Relaxed surfaces of NbAl3 (Pm-3m)

Miller indices refer to the conventional cell with roughly a = 4.0 Å. A slab's termination, or an adsorbate's site, needn't be the most stable one. Unless it was free, the lattice is the bulk crystal's, which may come from another functional.

A (111) slab (21 Al and 7 Nb atoms), relaxed in r2SCAN:
28
Lattice="5.6191 0 0 2.8096 4.8663 0 0 0 28.544" pbc="T T F"
Al 1.407 0.812 7.182
Al 4.212 0.812 7.182
Al 2.81 3.242 7.182
Nb 5.619 3.244 7.584
Nb 2.81 1.622 9.71
Al 5.619 1.628 9.669
Al 4.219 4.053 9.669
Al 7.019 4.053 9.669
Nb 0 0 11.938
Al 2.81 0.023 11.998
Al 1.424 2.422 11.998
Al 4.195 2.422 11.998
Al 1.405 0.811 14.272
Al 4.214 0.811 14.272
Al 2.81 3.244 14.272
Nb 5.619 3.244 14.272
Al 5.619 1.599 16.546
Al 4.195 4.067 16.546
Al 7.044 4.067 16.546
Nb 2.81 1.622 16.606
Nb 0 0 18.834
Al 4.219 2.436 18.875
Al 7.019 2.436 18.875
Al 5.619 4.861 18.875
Nb 5.619 3.244 20.96
Al 1.403 0.81 21.362
Al 4.216 0.81 21.362
Al 2.81 3.246 21.362
